Relaxed surfaces of La2MgIrO6 (P21/c)

Miller indices refer to the conventional cell with roughly a = 5.6 Å, b = 5.6 Å, c = 9.7 Å, beta = 125.2°. A slab's termination, or an adsorbate's site, needn't be the most stable one. Unless it was free, the lattice is the bulk crystal's, which may come from another functional.

A (001) slab (8 Ir, 16 La, 8 Mg and 48 O atoms), relaxed in r2SCAN with the first 28 atoms held:
80
Lattice="7.8745 0 0 -0.0714 7.873 0 0 0 30.0439" pbc="T T F"
Ir 3.824 3.863 12.184
Mg 7.762 3.863 12.184
Mg 3.789 7.8 12.184
Ir 7.726 7.8 12.184
O 5.859 0.254 12.537
O 3.518 1.923 12.526
O 1.886 4.191 12.537
O 7.42 5.859 12.526
O 0.288 0.156 14.196
La 5.605 2.027 14.2
La 1.715 2.075 14.181
O 7.51 3.469 14.183
O 4.19 4.093 14.196
La 1.632 5.964 14.2
La 5.616 6.012 14.181
O 3.537 7.406 14.183
O 3.489 1.837 15.844
O 7.391 5.774 15.844
O 5.773 0.226 15.854
O 1.8 4.162 15.854
Mg 3.799 3.839 16.196
Ir 7.736 3.839 16.196
Ir 3.763 7.775 16.196
Mg 7.7 7.775 16.196
O 0.207 1.903 16.548
O 5.797 3.515 16.539
O 4.108 5.84 16.548
O 1.824 7.452 16.539
O 1.875 3.778 7.951
O 5.777 7.715 7.951
Mg 3.929 3.798 8.233
Mg -0.044 7.735 8.233
O 3.997 1.846 8.329
Ir 0.059 3.84 8.301
O 0.024 5.783 8.328
Ir 3.96 7.777 8.301
O 5.993 3.824 8.515
O 3.93 5.783 8.55
O 2.02 7.76 8.515
O 0.029 1.846 8.55
La 1.98 1.812 10.094
La 5.991 1.835 10.065
La 5.882 5.749 10.094
La 2.018 5.771 10.065
O 4.224 0.078 10.187
O 3.453 3.691 10.209
O 0.251 4.015 10.187
O 7.355 7.628 10.209
O 5.766 3.546 11.794
O 1.793 7.483 11.794
O 0.24 1.858 11.866
O 4.141 5.794 11.866
O 4.052 0.274 18.203
La 1.992 1.671 18.197
La 5.975 1.699 18.191
O 3.421 3.607 18.223
O 0.079 4.211 18.203
La 2.002 5.635 18.191
La 5.893 5.608 18.197
O 7.322 7.544 18.223
O 0.253 1.856 19.895
O 5.74 3.381 19.943
O 4.155 5.792 19.895
O 1.767 7.317 19.943
Mg 7.693 3.836 20.195
Mg 3.72 7.773 20.195
Ir 3.741 3.803 20.264
Ir 7.642 7.739 20.264
O 5.732 0.265 20.54
O 3.325 1.819 20.539
O 1.759 4.201 20.54
O 7.227 5.756 20.539
La 1.472 1.94 21.943
La 5.373 5.876 21.943
La 5.582 2.086 21.961
La 1.609 6.022 21.961
O 7.499 3.348 22.304
O 3.525 7.285 22.304
O 3.998 3.91 22.363
O 0.025 7.847 22.363

A (111) slab (8 Ir, 16 La, 8 Mg and 48 O atoms), relaxed in r2SCAN:
80
Lattice="7.8733 0 0 0.023 11.2789 0 0 0 26.4904" pbc="T T F"
O 0.165 4.701 7.986
O 4.093 6.569 8.147
O 4.021 0.9 8.173
O 7.888 10.406 8.174
O 1.926 8.405 8.498
O 1.921 2.667 9.049
Ir 7.838 3.099 9.033
La 2.109 5.776 9.004
La 6.057 5.88 8.958
La 1.969 0.221 9.055
Mg 3.986 2.705 9.054
O 5.871 3.442 9.141
Mg 3.919 8.347 9.089
Ir 0.189 8.708 9.105
La 5.804 11.197 9.21
O 5.956 8.628 9.379
O 7.507 1.385 10.153
O 0.315 6.941 10.168
O 3.635 10.101 10.169
O 3.548 4.422 10.301
O 4.17 1.738 10.805
O 0.203 4.008 10.756
O 3.586 7.379 10.797
O 7.822 9.613 10.83
O 5.839 5.783 11.38
O 1.902 0.499 11.74
La 5.978 3.055 11.733
Ir 3.843 0.069 11.84
Mg 7.789 0.168 11.822
La 2.152 2.989 11.772
Mg 7.826 5.787 11.837
Ir 3.897 5.736 11.862
La 5.706 8.506 11.924
O 5.807 10.985 11.901
La 1.768 8.469 11.967
O 1.948 5.738 12.29
O 4.19 4.133 13.015
O 7.633 7.448 13.013
O 3.55 9.741 12.977
O 7.436 1.723 13.064
O 4.24 7.001 13.427
O 4.043 1.275 13.478
O 7.486 4.59 13.476
O 0.276 10.262 13.513
O 1.855 2.985 14.202
La 2.035 0.254 14.525
La 5.971 0.218 14.568
Ir 7.779 2.987 14.63
O 5.892 9.017 14.59
Mg 3.85 2.937 14.654
La 1.651 5.734 14.72
Mg 3.888 8.555 14.67
Ir 7.834 8.655 14.651
La 5.698 5.668 14.759
O 1.901 8.225 14.75
O 5.837 2.94 15.111
O 0.217 1.344 15.694
O 3.601 4.716 15.735
O 7.507 6.986 15.686
O 3.878 10.389 15.661
O 0.255 4.301 16.19
O 3.488 1.783 16.323
O 4.169 7.338 16.338
O 0.191 9.901 16.322
O 5.72 0.096 17.112
La 5.895 8.805 17.282
Ir 3.614 0.016 17.386
Mg 7.758 0.377 17.402
O 5.806 5.281 17.35
Mg 7.69 6.018 17.437
O 1.882 6.057 17.442
La 1.834 8.503 17.437
La 5.619 2.843 17.533
La 1.693 2.948 17.488
Ir 3.839 5.625 17.458
O 1.877 0.319 17.993
O 7.583 2.154 18.344
O 7.655 7.823 18.318
O 3.812 9.596 18.317
O 3.638 4.023 18.506

A (001) slab (8 Ir, 16 La, 8 Mg and 48 O atoms), relaxed in r2SCAN with the first 28 atoms held:
80
Lattice="7.8745 0 0 -0.0714 7.873 0 0 0 30.0445" pbc="T T F"
Mg 3.85 3.888 12.185
Ir 7.787 3.888 12.185
Ir 3.814 7.824 12.185
Mg 7.752 7.824 12.185
O 0.258 1.952 12.537
O 5.849 3.564 12.527
O 4.16 5.889 12.537
O 1.876 7.501 12.527
O 4.111 0.32 14.198
La 2.032 1.715 14.2
La 6.017 1.763 14.182
O 3.459 3.633 14.185
O 0.138 4.257 14.198
La 2.044 5.699 14.182
La 5.934 5.651 14.2
O 7.36 7.57 14.185
O 5.763 3.536 15.844
O 1.79 7.472 15.844
O 0.229 1.867 15.855
O 4.131 5.804 15.855
Ir 3.824 3.863 16.197
Mg 7.762 3.863 16.197
Mg 3.789 7.8 16.197
Ir 7.726 7.8 16.197
O 3.518 1.923 16.539
O 7.42 5.859 16.539
O 5.859 0.254 16.55
O 1.886 4.191 16.55
O 7.706 1.945 7.992
O 3.733 5.882 7.993
Mg 3.819 0.054 8.235
Mg 7.72 3.991 8.235
O 1.865 0.113 8.32
Ir 7.798 0.117 8.307
O 5.766 4.049 8.32
Ir 3.825 4.053 8.307
O 3.831 2.108 8.519
O 7.733 6.045 8.519
O 5.804 0.063 8.552
O 1.831 4 8.552
La 5.756 2.022 10.085
La 1.838 2.093 10.06
La 1.783 5.959 10.085
La 5.739 6.03 10.06
O 0.107 0.301 10.193
O 7.608 3.536 10.218
O 4.009 4.236 10.193
O 3.635 7.472 10.219
O 3.551 1.884 11.807
O 7.452 5.82 11.807
O 5.815 0.284 11.866
O 1.842 4.221 11.866
O 0.292 0.148 18.204
La 5.61 2.038 18.199
La 1.7 2.084 18.193
O 7.533 3.484 18.224
O 4.194 4.085 18.204
La 1.637 5.974 18.198
La 5.601 6.021 18.193
O 3.56 7.42 18.224
O 5.81 0.301 19.896
O 3.384 1.864 19.944
O 1.838 4.238 19.897
O 7.285 5.801 19.944
Mg 3.822 3.821 20.196
Mg 7.724 7.757 20.197
Ir 7.726 3.805 20.265
Ir 3.753 7.742 20.264
O 0.268 1.828 20.541
O 5.746 3.371 20.54
O 4.17 5.765 20.541
O 1.773 7.308 20.54
La 5.884 1.52 21.945
La 1.911 5.457 21.945
La 2.091 1.694 21.962
La 5.992 5.63 21.962
O 3.336 3.622 22.305
O 7.238 7.559 22.305
O 3.929 0.126 22.364
O 7.831 4.063 22.364

A (010) slab (8 Ir, 16 La, 8 Mg and 48 O atoms), relaxed in r2SCAN:
80
Lattice="8.0246 0 0 0.098 11.0844 0 0 0 26.4075" pbc="T T F"
O 0.177 4.458 7.987
O 0.226 10 7.987
O 3.963 4.736 8.131
O 4.012 10.278 8.131
La 6.037 5.432 8.867
La 6.086 10.974 8.867
O 2.008 2.409 8.965
Ir 0.066 2.829 8.989
Mg 3.966 2.942 9.05
O 2.057 7.951 8.965
Ir 0.115 8.372 8.989
Mg 4.015 8.484 9.05
O 6.062 3.063 9.089
O 6.111 8.606 9.089
La 2.093 5.498 9.177
La 2.142 11.041 9.177
O 7.734 1.141 10.107
O 7.783 6.683 10.107
O 4.359 1.181 10.192
O 4.408 6.723 10.192
O 0.277 3.723 10.722
O 3.719 3.922 10.747
O 0.326 9.265 10.722
O 3.768 9.464 10.747
La 6.048 2.668 11.583
La 6.097 8.21 11.583
O 1.997 0.38 11.684
O 2.046 5.922 11.684
Ir 4.006 0 11.802
O 6.068 5.11 11.824
Mg 0.059 5.534 11.774
Ir 4.055 5.542 11.802
O 6.117 10.652 11.824
Mg 0.108 11.076 11.774
La 2.051 2.738 12.07
La 2.1 8.28 12.07
O 4.35 1.578 12.981
O 7.715 1.62 13.001
O 4.399 7.12 12.981
O 7.764 7.163 13.001
O 0.363 4.349 13.427
O 3.725 4.391 13.407
O 0.412 9.892 13.427
O 3.774 9.933 13.407
La 6.088 5.509 14.341
La 6.137 11.051 14.341
O 2.032 2.338 14.585
Mg 4.046 2.763 14.635
Ir 8.043 2.771 14.607
O 2.081 7.88 14.585
Mg 4.095 8.305 14.635
Ir 8.092 8.313 14.607
O 6.033 3.152 14.723
O 6.082 8.694 14.723
La 2.06 5.438 14.827
La 2.109 10.98 14.827
O 4.265 0.953 15.688
O 7.708 1.151 15.662
O 4.314 6.495 15.688
O 7.757 6.693 15.662
O 0.368 3.953 16.214
O 0.417 9.496 16.214
O 3.747 3.912 16.301
O 3.796 9.454 16.301
La 6.079 2.728 17.233
La 6.128 8.271 17.233
O 2.023 0.29 17.321
O 2.072 5.832 17.321
Ir 4.052 0.058 17.42
Mg 7.952 0.172 17.36
O 6.044 5.182 17.442
Ir 4.101 5.6 17.42
Mg 8.001 5.714 17.36
O 6.093 10.724 17.442
La 1.999 2.66 17.542
La 2.048 8.202 17.542
O 7.949 1.966 18.278
O 7.998 7.508 18.278
O 4.161 1.687 18.421
O 4.21 7.229 18.421

A (11-1) slab (8 Ir, 16 La, 8 Mg and 48 O atoms, net moment 2.3 μB), relaxed in r2SCAN with the first 31 atoms held:
80
Lattice="8.0246 0 0 0.0475 7.8732 0 0 0 29.9921" pbc="T T F"
Mg 3.987 0.036 12.138
Ir 7.999 0.036 12.138
Ir 4.011 3.972 12.138
Mg 8.023 3.972 12.138
O 2.031 7.53 12.379
O 0.336 1.972 12.467
O 3.655 2.037 12.459
O 6.019 3.734 12.518
La 6.026 5.813 13.914
La 5.983 1.828 13.962
O 0.33 4.312 14.135
O 3.648 4.32 14.071
O 4.373 7.598 14.141
O 7.69 7.605 14.077
La 1.989 2.216 14.25
La 1.994 6.105 14.298
O 1.953 0.31 15.694
O 7.636 2.072 15.745
O 4.318 2.007 15.753
O 5.989 4.388 15.833
Ir 3.962 0.072 16.075
Mg 7.974 0.072 16.075
Mg 3.986 4.008 16.075
Ir 7.998 4.008 16.075
O 1.982 3.629 16.316
O 0.335 5.944 16.404
O 3.654 6.009 16.396
O 6.018 7.706 16.455
La 5.977 1.912 17.851
La 5.982 5.801 17.899
O 3.599 0.419 18.008
O 2.077 0.029 7.98
Mg 0.02 0.051 8.211
O 7.979 2.032 8.202
Mg 3.985 3.974 8.22
O 6.048 4.071 8.19
Ir 3.903 0.045 8.3
O 4.038 1.991 8.251
Ir 8.007 3.977 8.297
O 5.913 7.831 8.453
O 1.967 3.978 8.594
O 3.934 5.942 8.618
O 0.063 5.953 8.562
La 6.011 1.98 9.843
La 6.002 5.822 9.95
La 1.976 2.162 10.12
La 1.988 6.021 10.128
O 0.311 0.282 10.215
O 3.633 0.256 10.163
O 7.727 3.727 10.185
O 4.321 3.703 10.254
O 2.031 4.189 11.734
O 6.014 0.44 11.855
O 4.398 5.901 11.887
O 7.686 5.997 11.86
O 7.644 3.708 18.033
O 0.315 0.375 18.072
O 4.344 3.722 18.099
La 1.99 6.196 18.124
La 1.948 2.184 18.206
O 5.963 0.46 19.763
O 1.946 4.381 19.775
O 4.388 6.028 19.762
O 7.567 5.951 19.847
Mg 3.933 0.104 20.032
Mg 7.924 3.985 20.046
Ir 7.975 0.069 20.071
Ir 3.971 4.041 20.099
O 2.006 7.57 20.239
O 0.379 2.055 20.325
O 3.569 2.053 20.314
O 5.964 3.668 20.512
La 5.868 5.937 21.643
La 6.053 1.657 21.732
La 1.785 5.943 21.834
La 2.004 2.4 21.912
O 7.724 7.65 22.149
O 4.515 7.823 22.103
O 0.422 4.146 22.181
O 3.558 4.301 22.169

A (110) slab (12 Ir, 24 La, 12 Mg and 72 O atoms), relaxed in r2SCAN with the first 46 atoms held:
120
Lattice="7.8733 0 0 -0.0254 17.9223 0 0 0 26.7015" pbc="T T F"
O 5.814 1.401 11.307
O 7.483 6.627 11.346
O 1.865 10.362 11.307
O 3.534 15.588 11.346
O 7.422 3.755 11.831
O 3.473 12.717 11.831
La 5.681 8.04 12.218
La 1.696 8.078 12.183
La 1.731 17.002 12.218
La 5.62 17.039 12.183
O 4.103 3.49 12.394
O 0.154 12.451 12.394
O 1.854 5.287 12.482
O 5.778 14.248 12.482
O 3.532 0.674 12.745
O 7.456 9.635 12.745
Mg 3.853 5.456 12.932
Ir 7.789 5.456 12.932
Ir 3.84 14.417 12.932
Mg 7.776 14.417 12.932
O 0.249 1.277 13.118
O 4.173 10.238 13.118
O 5.851 5.625 13.382
O 1.902 14.586 13.382
O 3.602 7.422 13.469
O 7.526 16.383 13.469
La 2.025 2.872 13.645
La 5.948 11.833 13.645
La 6.009 2.834 13.68
La 2.06 11.795 13.68
O 0.283 7.157 14.033
O 4.207 16.118 14.033
O 0.222 4.285 14.518
O 4.146 13.246 14.518
O 5.84 0.55 14.557
O 1.891 9.511 14.557
Mg 3.841 0.099 14.694
Ir 7.778 0.099 14.694
Ir 3.828 9.06 14.694
Mg 7.765 9.06 14.694
O 5.766 8.61 14.832
O 1.817 17.571 14.832
O 3.511 4.874 14.871
O 7.435 13.835 14.871
O 3.45 2.003 15.356
O 7.374 10.964 15.356
O 3.929 8.771 7.977
O -0.02 17.732 7.977
La 1.642 1.219 8.828
O 5.829 6.805 8.792
La 5.565 10.18 8.828
O 1.879 15.766 8.793
La 5.868 0.868 8.949
La 1.919 9.829 8.949
O 0.363 5.228 9.053
O 4.287 14.189 9.053
O 7.477 2.409 9.236
O 3.528 11.371 9.236
O 4.139 3.024 9.333
O 0.19 11.985 9.333
Ir 4.164 7.368 9.367
Ir 0.214 16.329 9.367
Mg -0.001 7.108 9.464
Mg 3.923 16.07 9.464
O 3.566 0.163 9.727
O 7.49 9.124 9.727
O 2.062 7.531 9.761
O 5.986 16.493 9.761
La 6.198 4.484 9.952
La 2.249 13.445 9.952
La 2.232 4.686 10.163
La 6.156 13.647 10.163
O 4.079 8.9 10.607
O 0.13 17.862 10.607
O 1.85 2.353 10.917
O 4.255 6.017 10.883
O 5.774 11.314 10.917
O 0.306 14.978 10.883
Ir 3.837 1.867 11.076
Ir 7.761 10.828 11.076
Mg 7.778 1.907 11.239
Mg 3.829 10.868 11.239
La 1.799 6.133 15.748
La 5.537 6.234 15.718
La 5.723 15.095 15.748
La 1.588 15.195 15.718
O 0.068 1.793 15.861
O 3.992 10.754 15.861
O 5.762 3.543 16.08
O 3.487 7.788 16.144
O 1.813 12.505 16.08
O 7.411 16.749 16.144
Mg 7.763 3.722 16.371
Mg 3.814 12.683 16.371
Ir 3.774 3.66 16.524
Ir 7.698 12.621 16.524
O 1.825 3.732 16.761
O 5.749 12.693 16.761
O 0.009 8.908 16.901
O 3.933 17.87 16.901
La 5.977 1.113 17.209
La 2.028 10.074 17.209
La 1.851 1.121 17.296
O 3.94 5.44 17.346
O 7.478 5.421 17.34
La 5.775 10.082 17.296
O -0.009 14.401 17.346
O 3.529 14.382 17.34
Ir 7.699 7.241 17.84
O 5.817 7.564 17.836
Ir 3.75 16.202 17.84
O 1.868 16.526 17.835
O 3.992 2.51 17.955
O 0.042 11.471 17.955
O 1.689 7.213 18.071
Mg 3.759 7.433 18.107
O 5.613 16.174 18.071
Mg 7.683 16.394 18.107
O 7.742 0.48 18.411
O 3.793 9.441 18.411

A (012) slab (16 Ir, 32 La, 16 Mg and 96 O atoms), relaxed in r2SCAN with the first 68 atoms held:
160
Lattice="11.0848 0 0 -0.0726 13.768 0 0 0 29.9787" pbc="T T F"
O 3.832 3.507 12.137
O 9.375 3.507 12.137
O 1.025 10.051 12.38
O 6.567 10.051 12.38
O 3.841 10.829 12.677
O 9.384 10.829 12.677
O 1.106 3.54 12.968
O 6.649 3.54 12.968
La 2.68 12.921 13.213
La 8.223 12.921 13.213
O 5.016 5.924 13.297
O 10.558 5.924 13.297
Ir 2.701 2.406 13.359
Ir 8.243 2.406 13.359
Mg 2.664 9.29 13.359
Mg 8.207 9.29 13.359
O 0.313 12.656 13.422
O 5.856 12.656 13.422
La 2.649 5.659 13.506
La 8.191 5.659 13.506
O 4.295 1.273 13.751
O 9.837 1.273 13.751
O 1.488 7.752 14.042
O 7.03 7.752 14.042
O 4.304 8.529 14.339
O 9.846 8.529 14.339
O 1.569 1.305 14.582
O 7.112 1.305 14.582
O 3.122 3.66 14.937
O 8.664 3.66 14.937
La 5.384 10.659 14.858
La 10.927 10.659 14.858
Mg 5.472 0.134 14.989
Mg 11.015 0.134 14.989
Ir 5.436 7.018 14.989
Ir 10.978 7.018 14.989
O 2.208 10.375 15.042
O 7.75 10.375 15.042
La 5.488 3.376 15.121
La 11.03 3.376 15.121
O 3.76 12.731 15.396
O 9.303 12.731 15.396
O 1.026 5.506 15.639
O 6.568 5.506 15.639
O 3.842 6.284 15.937
O 9.384 6.284 15.937
O 1.035 12.763 16.228
O 6.577 12.763 16.228
La 2.681 8.377 16.472
La 8.223 8.377 16.472
O 5.016 1.38 16.557
O 10.559 1.38 16.557
Mg 2.665 4.745 16.619
Mg 8.208 4.745 16.619
Ir 2.629 11.629 16.619
Ir 8.171 11.629 16.619
O 0.314 8.111 16.682
O 5.856 8.111 16.682
La 2.649 1.114 16.766
La 8.192 1.114 16.766
O 4.223 10.496 17.011
O 9.766 10.496 17.011
O 1.488 3.207 17.302
O 7.031 3.207 17.302
O 4.305 3.985 17.599
O 9.847 3.985 17.599
O 1.497 10.528 17.842
O 7.04 10.528 17.842
O 4.228 3.902 8.2
O 7.983 5.747 8.534
La 10.854 6.68 8.485
O 1.906 5.742 8.69
La 5.564 5.824 8.691
O 3.84 7.895 8.727
O 3.482 1.357 8.821
Ir 5.091 2.36 8.888
Mg 5.184 9.186 8.935
O 9.266 8.302 8.966
O 6.254 0.992 9.412
O 9.31 1.588 9.556
O 6.588 8.167 9.63
O 1.063 8.135 9.693
La 8.662 3.65 9.84
O 6.218 3.655 9.876
La 2.454 3.795 10.011
Ir 8.239 7.031 10.049
O 4.678 10.596 10.021
Mg 8.072 0.196 10.105
Ir 2.674 6.956 10.057
Mg 2.871 0.08 10.184
O 0.244 3.455 10.179
O 10.689 10.476 10.172
La 2.311 10.205 10.3
La 8.402 10.268 10.378
O 9.933 5.945 10.471
O 4.319 5.811 10.561
O 1.583 12.416 10.726
O 7.076 12.261 10.771
O 9.738 13.037 11.1
O 4.286 13.143 11.221
O 7.098 5.9 11.294
La 10.854 1.415 11.438
O 1.559 5.919 11.39
O 3.139 8.203 11.606
O 2.252 1.267 11.671
Mg 5.498 4.666 11.743
O 8.613 8.206 11.674
Ir 5.407 11.595 11.678
Ir 10.984 11.632 11.694
La 5.53 1.383 11.804
Mg 11.017 4.694 11.755
O 7.809 1.099 11.867
La 5.518 7.929 11.938
La 11.025 7.929 11.912
La 10.896 6.107 18.041
La 5.389 6.107 18.066
O 8.605 12.937 18.112
Mg 5.397 9.341 18.224
Mg 10.917 9.369 18.236
La 10.884 12.652 18.175
Ir 5.431 2.403 18.285
Ir 11.007 2.441 18.3
O 7.802 5.83 18.304
O 3.077 12.768 18.308
O 2.191 5.832 18.373
La 5.561 12.62 18.541
O 3.77 8.116 18.588
O 9.317 8.136 18.685
O 1.044 0.892 18.758
O 6.677 0.998 18.879
O 9.338 1.775 19.207
O 3.746 1.62 19.253
O 1.01 8.225 19.418
O 6.481 8.09 19.508
La 8.012 3.768 19.601
La 3.019 3.83 19.679
Mg 2.532 0.188 19.795
O 5.725 3.559 19.806
O 5.085 10.58 19.8
Mg 8.415 0.071 19.874
Ir 8.176 7.004 19.929
Ir 2.656 7.08 19.921
O 0.652 3.44 19.958
La 2.875 10.241 19.968
La 7.752 10.386 20.139
O 10.197 10.382 20.103
O 4.267 5.901 20.286
O 9.827 5.869 20.348
O 7.104 12.448 20.422
O 10.16 13.045 20.566
Mg 0.145 4.85 21.044
O 7.148 5.734 21.012
Ir 0.239 11.678 21.091
O 1.848 12.681 21.159
O 1.489 6.142 21.252
La 10.851 8.212 21.288
O 3.423 8.294 21.289
O 8.432 8.288 21.444
La 5.561 7.357 21.493
O 1.102 10.135 21.779

A (10-3) slab (16 Ir, 32 La, 16 Mg and 96 O atoms, net moment 0.3 μB), relaxed in r2SCAN with the first 64 atoms held:
160
Lattice="11.1858 0 0 0.0005 13.627 0 0 0 29.6737" pbc="T T F"
O 1.146 3.233 12.326
O 6.739 3.233 12.326
O 0.096 0.621 12.49
O 5.689 0.621 12.49
Mg 2.794 4.385 12.743
Mg 8.387 4.385 12.743
La 3.033 7.771 12.715
La 8.626 7.771 12.715
Ir 2.794 11.199 12.743
Ir 8.387 11.199 12.743
La 2.555 1 12.77
La 8.148 1 12.77
O 5.492 8.15 12.996
O 11.085 8.15 12.996
O 4.442 5.538 13.16
O 10.035 5.538 13.16
O 1.605 5.918 13.423
O 7.198 5.918 13.423
O 4.402 11.906 13.694
O 9.995 11.906 13.694
O 1.645 12.286 13.958
O 7.238 12.286 13.958
O 2.695 9.673 14.122
O 8.288 9.673 14.122
La 5.351 3.196 14.347
La 10.944 3.196 14.347
Ir 5.59 6.625 14.375
Ir 11.183 6.625 14.375
La 0.237 10.054 14.402
La 5.83 10.054 14.402
Mg 5.59 13.439 14.375
Mg 11.183 13.439 14.375
O 2.893 3.577 14.628
O 8.486 3.577 14.628
O 3.943 0.965 14.791
O 9.535 0.965 14.791
O 1.186 1.344 15.056
O 6.779 1.344 15.056
O 3.983 7.332 15.326
O 9.576 7.332 15.326
O 1.146 7.712 15.59
O 6.738 7.712 15.59
O 0.095 5.1 15.754
O 5.688 5.1 15.754
Ir 2.793 2.052 16.007
Ir 8.386 2.052 16.007
La 2.554 5.48 16.034
La 8.147 5.48 16.034
Mg 2.793 8.865 16.007
Mg 8.386 8.865 16.007
La 3.032 12.25 15.979
La 8.625 12.25 15.979
O 5.491 12.63 16.26
O 11.084 12.63 16.26
O 4.441 10.018 16.423
O 10.034 10.018 16.423
O 1.604 10.398 16.687
O 7.197 10.398 16.687
O 4.4 2.759 16.957
O 9.993 2.759 16.957
O 1.644 3.138 17.222
O 7.236 3.138 17.222
O 2.693 0.526 17.385
O 8.286 0.526 17.385
Mg 5.446 4.649 8.147
Mg 11.041 4.649 8.148
O 2.775 8.194 8.095
O 8.362 8.196 8.095
O 3.678 5.298 8.204
O 9.271 5.297 8.204
La 5.212 7.935 8.16
La 10.798 7.934 8.159
O 0.98 6.068 8.528
O 6.573 6.065 8.529
O 1.611 12.135 9.091
O 7.204 12.135 9.091
O 5.54 9.754 9.244
O 11.132 9.752 9.243
Ir 2.72 6.654 9.38
Ir 8.312 6.654 9.381
La 2.418 10.118 9.576
La 8.012 10.119 9.577
O 4.381 0.977 9.743
O 9.974 0.978 9.742
O 0.013 3.591 9.665
O 5.604 3.59 9.664
Mg 2.734 13.551 9.652
Mg 8.328 13.552 9.652
La 3.032 3.177 9.764
La 8.624 3.179 9.763
O 1.666 1.357 10.285
O 7.26 1.358 10.284
O 4.408 7.353 10.363
O 10 7.354 10.364
O 1.657 7.827 10.657
O 7.248 7.827 10.658
O 2.665 5.241 10.852
O 8.257 5.241 10.854
La 5.539 12.49 10.926
La 11.133 12.489 10.927
Ir 5.569 2.093 11.055
Ir 11.162 2.093 11.055
Mg 5.538 8.988 11.143
Mg 11.131 8.987 11.143
La 0.247 5.573 11.213
La 5.84 5.573 11.212
O 3.088 12.702 11.387
O 8.682 12.703 11.387
O 3.876 10.064 11.534
O 9.47 10.064 11.535
O 1.148 10.526 11.772
O 6.741 10.527 11.772
O 3.91 2.897 11.979
O 9.503 2.897 11.978
Mg 5.575 4.266 17.608
Mg 11.168 4.266 17.608
La 0.201 0.846 17.703
La 5.794 0.847 17.703
La 5.379 7.752 17.674
La 10.972 7.751 17.672
Ir 5.583 11.141 17.684
Ir 11.175 11.141 17.684
O 2.88 8.021 17.888
O 8.473 8.02 17.888
O 3.877 5.351 18.066
O 9.469 5.351 18.066
O 1.128 5.774 18.41
O 6.72 5.774 18.411
O 3.882 11.791 18.552
O 9.475 11.792 18.552
O 1.218 12.182 18.818
O 6.811 12.182 18.818
O 0.119 9.623 18.991
O 5.714 9.624 18.991
La 2.985 3.106 19.205
La 8.578 3.106 19.205
La 2.43 9.971 19.17
La 8.025 9.971 19.169
Mg 2.833 13.398 19.202
Mg 8.426 13.399 19.202
Ir 2.826 6.522 19.292
Ir 8.418 6.522 19.293
O 5.523 3.451 19.568
O 11.117 3.452 19.568
O 4.345 1.1 19.677
O 9.938 1.1 19.677
O 1.485 1.279 19.79
O 7.078 1.279 19.79
O 4.545 7.145 19.987
O 10.138 7.142 19.988
O 1.791 7.633 20.362
O 7.384 7.633 20.361
O 2.741 5.018 20.611
O 8.329 5.018 20.611
La 0.28 5.505 20.703
La 5.869 5.503 20.703
Ir 0.042 1.92 20.984
Ir 5.635 1.919 20.984
O 0.049 1.846 22.683
O 5.642 1.844 22.683
